Relaxed structures: Fm-3m KCl(100) on Pnma LaBO3(101)

5 cells of KCl(100) on 2 of LaBO3(101), with [031] along [10-1]; the film is strained by +3.5% and +2.1% in the plane and −0.5% along its normal. The learned potential PET-MAD placed the film on the substrate, for up to three pairs of terminations. DFT then relaxed up to 6 Å on each side of the interface, with the rest of the substrate held and the rest of the film rigid, and the same atoms of each slab alone.

The interface (32 B, 30 Cl, 30 K, 32 La and 96 O atoms), relaxed in r2SCAN+rVV10:
220
Lattice="0 10.0764 0 -10.2166 0 0 0 0 50.4" pbc="T T F"
O -7.611 9.908 7.409
O -5.168 9.9 7.404
O -2.502 9.908 7.409
O -0.06 9.9 7.404
B -6.387 0.333 7.747
B -1.278 0.333 7.747
La -8.943 1.937 7.873
La -3.835 1.937 7.873
O -10.12 4.09 8.209
O -7.768 4.072 8.236
O -5.011 4.09 8.209
O -2.66 4.072 8.236
O -6.381 1.513 8.501
O -1.272 1.513 8.501
B -8.942 4.732 8.468
B -3.834 4.732 8.468
La -8.941 8.255 8.522
La -3.832 8.255 8.522
O -8.935 5.943 9.141
O -3.827 5.943 9.141
O -6.385 7.54 9.076
O -1.276 7.54 9.076
La -6.388 5.213 9.899
La -1.279 5.213 9.899
B -6.385 8.566 9.977
B -1.276 8.566 9.977
O -8.938 1.774 10.16
O -3.829 1.774 10.16
O -7.566 9.143 10.386
O -5.201 9.141 10.384
O -2.458 9.143 10.386
O -0.093 9.141 10.384
B -8.937 2.987 10.833
B -3.829 2.987 10.833
La -6.384 1.369 10.923
La -1.276 1.369 10.923
O -10.124 3.537 11.226
O -7.752 3.531 11.239
O -5.016 3.537 11.226
O -2.644 3.531 11.239
O -7.573 6.494 12.054
O -5.198 6.494 12.054
O -2.465 6.494 12.054
O -0.09 6.494 12.054
La -8.938 8.622 12.411
La -3.83 8.622 12.411
B -6.385 7.037 12.483
B -1.277 7.037 12.483
O -10.126 0.855 12.897
O -7.753 0.855 12.897
O -5.018 0.855 12.897
O -2.645 0.855 12.897
La -8.94 4.754 13.197
La -3.831 4.754 13.197
O -6.385 8.205 13.201
O -1.277 8.205 13.201
B -8.94 1.437 13.28
B -3.831 1.437 13.28
O -6.385 4.145 13.891
O -1.277 4.145 13.891
O -8.94 2.506 14.138
O -3.831 2.506 14.138
B -6.385 5.214 14.749
B -1.277 5.214 14.749
La -6.385 1.897 14.832
La -1.277 1.897 14.832
O -8.94 8.523 14.827
O -3.831 8.523 14.827
O -7.572 5.797 15.131
O -5.199 5.797 15.131
O -2.463 5.797 15.131
O -0.091 5.797 15.131
B -8.94 9.69 15.546
B -3.831 9.69 15.546
La -6.385 8.074 15.634
La -1.277 8.074 15.634
O -10.126 0.17 15.966
O -7.753 0.17 15.966
O -5.018 0.17 15.966
O -2.645 0.17 15.966
O -7.572 3.136 16.808
O -5.199 3.136 16.808
O -2.463 3.136 16.808
O -0.091 3.136 16.808
La -8.94 5.308 17.14
La -3.831 5.308 17.14
B -6.385 3.692 17.228
B -1.277 3.692 17.228
O -10.126 7.585 17.643
O -7.753 7.585 17.643
O -5.018 7.585 17.643
O -2.645 7.585 17.643
La -8.94 1.408 17.942
La -3.831 1.408 17.942
O -6.385 4.859 17.947
O -1.277 4.859 17.947
B -8.94 8.168 18.025
B -3.831 8.168 18.025
O -6.385 0.799 18.636
O -1.277 0.799 18.636
O -8.94 9.237 18.883
O -3.831 9.237 18.883
B -6.385 1.868 19.494
B -1.277 1.868 19.494
O -8.94 5.177 19.573
O -3.831 5.177 19.573
La -6.385 8.628 19.577
La -1.277 8.628 19.577
O -7.572 2.451 19.877
O -5.199 2.451 19.877
O -2.463 2.451 19.877
O -0.091 2.451 19.877
La -1.273 4.748 20.347
B -8.94 6.341 20.309
B -3.832 6.341 20.309
La -6.387 4.741 20.385
O -10.127 6.897 20.717
O -7.753 6.88 20.739
O -5.019 6.879 20.738
O -2.645 6.897 20.719
O -7.575 9.833 21.546
O -5.2 9.841 21.535
O -2.458 9.868 21.57
O -0.09 9.869 21.572
B -6.388 0.317 21.932
La -8.948 1.945 21.885
La -3.82 1.938 21.872
B -1.274 0.344 21.995
O -10.098 4.282 22.343
O -2.661 4.272 22.338
O -5.019 4.213 22.444
O -7.74 4.228 22.45
O -6.392 1.513 22.614
O -1.273 1.521 22.706
B -8.925 4.817 22.824
B -3.834 4.808 22.808
La -8.967 8.14 22.8
La -3.811 8.15 22.794
O -6.387 7.342 23.534
O -1.272 7.492 23.487
O -8.944 5.835 23.745
O -3.822 5.829 23.726
La -1.284 5.18 24.194
O -8.873 1.742 24.322
O -3.9 1.73 24.277
La -6.353 5.103 24.34
B -6.397 8.506 24.264
B -1.289 8.616 24.303
O -5.223 9.155 24.541
O -7.578 9.126 24.574
O -2.472 9.211 24.626
O -0.112 9.229 24.633
La -6.376 1.216 24.95
B -8.915 2.929 25.035
B -3.857 2.883 25.037
La -1.27 1.351 25.119
O -10.135 3.521 25.235
O -2.636 3.474 25.244
O -7.728 3.446 25.498
O -5.034 3.357 25.564
K -3.93 8.504 26.812
K -9.017 8.805 26.823
Cl -1.325 6.608 26.962
Cl -6.174 6.059 27.235
K -9.184 4.806 27.384
Cl -2.994 1.242 27.548
K -3.316 4.337 27.584
Cl -9.567 1.696 27.686
Cl -6.399 10.06 27.655
K -6.539 2.95 27.874
Cl -8.674 5.785 30.351
K -3.377 0.902 30.528
Cl -2.555 4.039 30.537
K -1.402 6.973 30.531
Cl -4.391 8.019 30.526
K -7.401 9.18 30.487
K -9.748 2.706 30.605
Cl -6.477 2.197 30.715
K -5.6 5.227 30.679
Cl -0.3 9.795 30.673
Cl -3.455 0.939 33.672
K -6.52 1.946 33.672
Cl -9.585 2.954 33.672
K -2.433 3.962 33.672
Cl -5.498 4.969 33.672
K -8.563 5.977 33.672
Cl -1.412 6.984 33.672
K -4.477 7.992 33.672
Cl -7.542 9 33.672
K -0.39 10.007 33.672
K -3.455 0.939 36.775
Cl -6.52 1.946 36.775
K -9.585 2.954 36.775
Cl -2.433 3.962 36.775
K -5.498 4.969 36.775
Cl -8.563 5.977 36.775
K -1.412 6.984 36.775
Cl -4.477 7.992 36.775
K -7.542 9 36.775
Cl -0.39 10.007 36.775
Cl -3.461 0.935 39.882
K -6.507 1.953 39.884
Cl -9.591 2.951 39.882
K -2.421 3.969 39.884
Cl -5.504 4.966 39.882
K -8.551 5.984 39.884
Cl -1.417 6.981 39.882
K -4.464 7.999 39.884
Cl -7.548 8.997 39.882
K -0.377 10.014 39.884
K -3.453 0.937 42.964
Cl -6.519 1.941 42.987
K -9.583 2.952 42.964
Cl -2.433 3.957 42.987
K -5.496 4.967 42.964
Cl -8.562 5.972 42.987
K -1.409 6.982 42.964
Cl -4.476 7.987 42.987
K -7.539 8.998 42.964
Cl -0.389 10.002 42.987

The strained slab of Fm-3m KCl(100) alone (30 Cl and 30 K atoms), relaxed in r2SCAN+rVV10:
60
Lattice="0 10.0764 0 -10.2166 0 0 0 0 28.8" pbc="T T F"
Cl -3.446 0.938 6.637
Cl -9.574 2.954 6.64
Cl -5.485 4.966 6.637
Cl -1.395 6.976 6.641
Cl -7.526 8.995 6.64
K -6.524 1.949 6.665
K -2.412 3.953 6.665
K -8.537 5.975 6.671
K -4.458 7.991 6.67
K -0.378 9.995 6.668
K -3.437 0.936 9.736
Cl -6.509 1.941 9.74
K -9.567 2.947 9.737
Cl -2.418 3.956 9.742
K -5.479 4.964 9.736
Cl -8.55 5.971 9.742
K -1.391 6.976 9.738
Cl -4.463 7.986 9.742
K -7.525 8.994 9.736
Cl -0.38 10.002 9.741
Cl -3.443 0.937 12.848
K -6.508 1.944 12.848
Cl -9.573 2.952 12.848
K -2.421 3.959 12.848
Cl -5.486 4.967 12.848
K -8.551 5.975 12.848
Cl -1.4 6.982 12.848
K -4.465 7.99 12.848
Cl -7.53 8.998 12.848
K -0.378 10.005 12.848
K -3.443 0.937 15.952
Cl -6.508 1.944 15.952
K -9.573 2.952 15.952
Cl -2.421 3.959 15.952
K -5.486 4.967 15.952
Cl -8.551 5.975 15.952
K -1.4 6.982 15.952
Cl -4.465 7.99 15.952
K -7.53 8.998 15.952
Cl -0.378 10.005 15.952
Cl -3.449 0.933 19.059
K -6.495 1.951 19.061
Cl -9.579 2.949 19.059
K -2.409 3.966 19.061
Cl -5.492 4.964 19.059
K -8.539 5.982 19.061
Cl -1.405 6.979 19.059
K -4.452 7.997 19.061
Cl -7.535 8.995 19.059
K -0.365 10.012 19.061
K -3.441 0.934 22.141
K -9.57 2.95 22.141
K -5.484 4.965 22.141
K -1.397 6.98 22.141
K -7.527 8.996 22.141
Cl -6.507 1.939 22.163
Cl -2.42 3.955 22.163
Cl -8.55 5.97 22.163
Cl -4.464 7.985 22.163
Cl -0.377 10 22.163
